Relaxed surfaces of TbMgNi4 (F-43m)

Miller indices refer to the conventional cell with roughly a = 7.0 Å. A slab's termination, or an adsorbate's site, needn't be the most stable one. Unless it was free, the lattice is the bulk crystal's, which may come from another functional.

A (111) slab (4 Mg, 16 Ni and 4 Tb atoms), relaxed in RPBE with the first 12 atoms held:
24
Lattice="5.012 0 0 0 8.681 0 0 0 23.5645" pbc="T T F"
Ni 2.506 0.013 10.252
Ni 1.265 2.164 10.252
Ni 3.747 2.164 10.252
Ni 0 4.354 10.252
Ni 1.241 6.504 10.252
Ni 3.771 6.504 10.252
Mg 0 0 11.782
Mg 2.506 4.34 11.782
Ni 2.506 1.447 12.28
Ni 0 5.787 12.28
Tb 0 2.894 12.805
Tb 2.506 7.234 12.805
Mg 2.506 1.49 7.761
Ni 0 2.731 8.3
Ni 2.506 7.404 8.287
Tb 2.506 4.523 8.645
Tb 0 8.481 8.641
Ni 0 7.26 14.184
Ni 1.219 0.775 14.251
Ni 3.793 0.775 14.251
Ni 2.506 2.893 14.347
Ni 1.242 4.997 14.251
Ni 3.77 4.997 14.251
Mg 0 2.891 15.761

A (111) slab (4 Mg, 16 Ni and 4 Tb atoms), relaxed in RPBE with the first 15 atoms held:
24
Lattice="5.012 0 0 0 8.681 0 0 0 23.5645" pbc="T T F"
Mg 2.506 1.49 6.511
Ni 2.506 7.404 7.037
Ni 0 2.731 7.05
Tb 2.506 4.523 7.395
Tb 0 8.481 7.391
Ni 2.506 0.013 9.002
Ni 1.265 2.164 9.002
Ni 3.747 2.164 9.002
Ni 0 4.354 9.002
Ni 1.241 6.504 9.002
Ni 3.771 6.504 9.002
Mg 0 0 10.532
Mg 2.506 4.34 10.532
Ni 2.506 1.447 11.03
Ni 0 5.787 11.03
Tb 0 2.891 11.511
Tb 2.506 7.237 11.732
Ni 1.209 0.794 13.008
Ni 3.803 0.794 13.008
Ni 1.234 4.977 13.008
Ni 3.778 4.977 13.008
Ni 0 7.254 12.967
Ni 2.506 2.891 13.089
Mg 0 2.893 14.492

A (111) slab (4 Mg, 16 Ni and 4 Tb atoms), relaxed in RPBE with the first 13 atoms held:
24
Lattice="5.012 0 0 0 8.681 0 0 0 23.5645" pbc="T T F"
Mg 0 2.891 6.554
Ni 2.506 2.893 7.968
Ni 1.219 0.775 8.063
Ni 3.793 0.775 8.063
Ni 1.242 4.997 8.063
Ni 3.77 4.997 8.063
Ni 0 7.26 8.131
Tb 0 2.894 9.509
Tb 2.506 7.234 9.509
Ni 2.506 1.447 10.035
Ni 0 5.787 10.035
Mg 0 0 10.532
Mg 2.506 4.34 10.532
Ni 2.506 0.028 12.016
Ni 1.26 6.485 12.021
Ni 3.752 6.485 12.021
Ni 1.277 2.179 12.09
Ni 3.735 2.179 12.09
Ni 0 4.335 12.091
Tb 2.506 4.522 13.679
Tb 0 8.465 13.655
Ni 0 2.718 14.039
Ni 2.506 7.413 13.985
Mg 2.506 1.476 14.563

A (111) slab with C added as an adsorbate (1 C, 4 Mg, 16 Ni and 4 Tb atoms), relaxed in RPBE with the first 15 atoms held:
25
Lattice="5.012 0 0 0 8.681 0 0 0 23.5645" pbc="T T F"
Mg 2.506 1.49 6.511
Ni 2.506 7.404 7.037
Ni 0 2.731 7.05
Tb 2.506 4.523 7.395
Tb 0 8.481 7.391
Ni 2.506 0.013 9.002
Ni 1.265 2.164 9.002
Ni 3.747 2.164 9.002
Ni 0 4.354 9.002
Ni 1.241 6.504 9.002
Ni 3.771 6.504 9.002
Mg 0 0 10.532
Mg 2.506 4.34 10.532
Ni 2.506 1.447 11.03
Ni 0 5.787 11.03
Tb 0 2.884 11.49
Tb 2.506 7.241 11.719
Ni 1.2 0.775 13.004
Ni 3.811 0.776 13.004
Ni 0 7.287 12.951
Ni 1.205 5.056 13.137
Ni 3.807 5.057 13.136
Ni 2.505 2.806 13.175
C 2.507 4.313 14.128
Mg 5.008 2.926 14.487

A (111) slab with C added as an adsorbate (1 C, 4 Mg, 16 Ni and 4 Tb atoms), relaxed in RPBE with the first 15 atoms held:
25
Lattice="5.012 0 0 0 8.681 0 0 0 23.5645" pbc="T T F"
Mg 2.506 1.49 6.511
Ni 2.506 7.404 7.037
Ni 0 2.731 7.05
Tb 2.506 4.523 7.395
Tb 0 8.481 7.391
Ni 2.506 0.013 9.002
Ni 1.265 2.164 9.002
Ni 3.747 2.164 9.002
Ni 0 4.354 9.002
Ni 1.241 6.504 9.002
Ni 3.771 6.504 9.002
Mg 0 0 10.532
Mg 2.506 4.34 10.532
Ni 2.506 1.447 11.03
Ni 0 5.787 11.03
Tb 0 2.886 11.515
Tb 2.506 7.252 11.746
Ni 1.226 4.994 13.002
Ni 3.787 4.994 13.003
Ni 0 7.257 12.969
Ni 1.224 0.755 13.188
Ni 3.787 0.756 13.19
Ni 2.507 2.96 13.184
C 2.503 1.513 14.259
Mg 0.005 2.788 14.533

A (111) slab with O added as an adsorbate (4 Mg, 16 Ni, 1 O and 4 Tb atoms), relaxed in RPBE with the first 13 atoms held:
25
Lattice="5.012 0 0 0 8.681 0 0 0 23.5645" pbc="T T F"
Mg 0 2.891 6.554
Ni 2.506 2.893 7.968
Ni 1.219 0.775 8.063
Ni 3.793 0.775 8.063
Ni 1.242 4.997 8.063
Ni 3.77 4.997 8.063
Ni 0 7.26 8.131
Tb 0 2.894 9.509
Tb 2.506 7.234 9.509
Ni 2.506 1.447 10.035
Ni 0 5.787 10.035
Mg 0 0 10.532
Mg 2.506 4.34 10.532
Ni 2.499 0.024 12
Ni 3.779 2.148 12.022
Ni 5.005 4.324 12.045
Ni 1.241 6.502 12.015
Ni 3.733 6.469 12.028
Ni 1.294 2.176 12.125
Tb 4.997 8.475 13.632
Tb 2.465 4.466 13.783
Ni 2.488 7.492 13.983
Ni 4.918 2.722 14.054
Mg 2.43 1.485 14.711
O 3.458 3.124 15.155

A (111) slab with O added as an adsorbate (4 Mg, 16 Ni, 1 O and 4 Tb atoms), relaxed in RPBE with the first 13 atoms held:
25
Lattice="5.012 0 0 0 8.681 0 0 0 23.5645" pbc="T T F"
Mg 0 2.891 6.554
Ni 2.506 2.893 7.968
Ni 1.219 0.775 8.063
Ni 3.793 0.775 8.063
Ni 1.242 4.997 8.063
Ni 3.77 4.997 8.063
Ni 0 7.26 8.131
Tb 0 2.894 9.509
Tb 2.506 7.234 9.509
Ni 2.506 1.447 10.035
Ni 0 5.787 10.035
Mg 0 0 10.532
Mg 2.506 4.34 10.532
Ni 1.294 6.51 11.909
Ni 2.555 0.036 11.991
Ni 1.254 2.16 12.047
Ni 3.73 2.193 12.041
Ni 3.788 6.503 11.989
Ni 4.964 4.335 12.076
Tb 2.119 4.696 13.916
Ni 2.588 7.401 13.919
Ni 0.001 2.62 13.991
Tb 0.088 8.025 14.031
Mg 2.543 1.459 14.359
O 1.325 6.415 14.993
